Relaxed structures: Fm-3m RbBr(100) on Pmc21 ScAlN2(010) [wurtzite (10-10)]

2 cells of RbBr(100) on 3 of ScAlN2(010), with [011] along [001]; the film is strained by +2.8% and +1.8% in the plane and −0.2% along its normal. The learned potential PET-MAD placed the film on the substrate, for up to three pairs of terminations. DFT then relaxed up to 6 Å on each side of the interface, with the rest of the substrate held and the rest of the film rigid, and the same atoms of each slab alone.

The interface (24 Al, 12 Br, 48 N, 12 Rb and 24 Sc atoms), relaxed in r2SCAN+rVV10:
120
Lattice="0 4.9339 0 -9.9652 0 0 0 0 56" pbc="T T F"
N -6.65 2.862 7.394
N -3.328 2.862 7.394
N -0.006 2.862 7.394
Sc -6.649 4.903 7.369
Sc -3.328 4.903 7.369
Sc -0.006 4.903 7.369
Al -8.311 2.433 8.232
Al -4.989 2.433 8.232
Al -1.668 2.433 8.232
N -8.311 0.511 8.376
N -4.989 0.511 8.376
N -1.667 0.511 8.376
N -8.31 2.97 10.046
N -4.988 2.97 10.046
N -1.666 2.97 10.046
Al -8.309 4.844 10.166
Al -4.988 4.844 10.166
Al -1.666 4.844 10.166
N -6.648 0.309 11.071
N -3.326 0.309 11.071
N -0.005 0.309 11.071
Sc -6.647 2.473 11.118
Sc -3.325 2.473 11.118
Sc -0.004 2.473 11.118
Sc -6.644 0.003 13.187
Sc -3.322 0.003 13.187
Sc 0 0.003 13.187
N -6.644 2.775 13.235
N -3.322 2.775 13.235
N 0 2.775 13.235
Al -8.304 2.375 14.162
Al -4.983 2.375 14.162
Al -1.661 2.375 14.162
N -8.304 0.497 14.281
N -4.983 0.497 14.281
N -1.661 0.497 14.281
N -8.304 2.964 15.933
N -4.983 2.964 15.933
N -1.661 2.964 15.933
Al -8.304 4.842 16.052
Al -4.983 4.842 16.052
Al -1.661 4.842 16.052
N -6.644 0.308 16.98
N -3.322 0.308 16.98
N 0 0.308 16.98
Sc -6.644 2.47 17.027
Sc -3.322 2.47 17.027
Sc 0 2.47 17.027
Sc -6.644 0.003 19.103
Sc -3.322 0.003 19.103
Sc 0 0.003 19.103
N -6.644 2.775 19.151
N -3.322 2.775 19.151
N 0 2.775 19.151
Al -8.304 2.375 20.078
Al -4.983 2.375 20.078
Al -1.661 2.375 20.078
N -8.304 0.497 20.197
N -4.983 0.497 20.197
N -1.661 0.497 20.197
N -8.304 2.964 21.849
N -4.983 2.964 21.849
N -1.661 2.964 21.849
Al -8.304 4.842 21.968
Al -4.983 4.842 21.968
Al -1.661 4.842 21.968
N -6.644 0.308 22.895
N -3.322 0.308 22.895
N 0 0.308 22.895
Sc -6.644 2.47 22.943
Sc -3.322 2.47 22.943
Sc 0 2.47 22.943
Sc -9.961 0.004 25.013
Sc -6.644 0.004 25.015
Sc -3.326 0.004 25.013
N -9.957 2.778 25.056
N -6.644 2.78 25.071
N -3.331 2.778 25.056
Al -1.661 2.372 25.941
Al -8.302 2.372 25.991
Al -4.985 2.372 25.991
N -8.303 0.495 26.093
N -4.985 0.494 26.093
N -1.661 0.499 26.081
N -1.661 2.976 27.713
N -8.314 2.962 27.79
N -4.974 2.962 27.79
Al -8.296 4.878 27.895
Al -4.992 4.878 27.894
Al -1.661 4.891 27.89
N -9.961 0.384 28.754
N -6.643 0.377 28.767
N -3.327 0.384 28.753
Sc -6.645 2.432 28.828
Sc -3.273 2.445 28.781
Sc -0.049 2.446 28.782
Br -1.671 2.681 31.301
Rb -9.007 0.158 31.472
Rb -4.311 0.158 31.464
Br -6.659 2.656 31.642
Br -9.185 0.188 34.926
Br -4.18 0.187 34.924
Rb -1.7 2.654 34.869
Rb -6.682 2.653 34.991
Rb -9.178 0.182 38.337
Rb -4.195 0.182 38.337
Br -6.686 2.649 38.337
Br -1.704 2.649 38.337
Br -9.178 0.182 41.758
Br -4.195 0.182 41.758
Rb -6.686 2.649 41.758
Rb -1.704 2.649 41.758
Rb -9.166 0.191 45.19
Rb -4.183 0.191 45.19
Br -6.693 2.648 45.182
Br -1.71 2.648 45.182
Br -9.179 0.181 48.594
Br -4.197 0.181 48.594
Rb -6.686 2.649 48.593
Rb -1.704 2.649 48.593

The strained slab of Fm-3m RbBr(100) alone (12 Br and 12 Rb atoms), relaxed in r2SCAN+rVV10:
24
Lattice="0 4.9339 0 -9.9652 0 0 0 0 30.24" pbc="T T F"
Rb -9.176 0.184 6.575
Rb -4.196 0.18 6.574
Br -6.689 2.661 6.571
Br -1.708 2.655 6.571
Br -9.178 0.189 9.985
Br -4.201 0.189 9.984
Rb -6.685 2.652 9.982
Rb -1.704 2.654 9.97
Rb -9.185 0.174 13.413
Rb -4.202 0.174 13.413
Br -6.694 2.641 13.413
Br -1.711 2.641 13.413
Br -9.185 0.174 16.833
Br -4.202 0.174 16.833
Rb -6.694 2.641 16.833
Rb -1.711 2.641 16.833
Rb -9.173 0.183 20.265
Rb -4.191 0.183 20.265
Br -6.7 2.64 20.258
Br -1.717 2.64 20.258
Br -9.186 0.173 23.669
Br -4.204 0.173 23.669
Rb -6.694 2.641 23.669
Rb -1.711 2.641 23.669
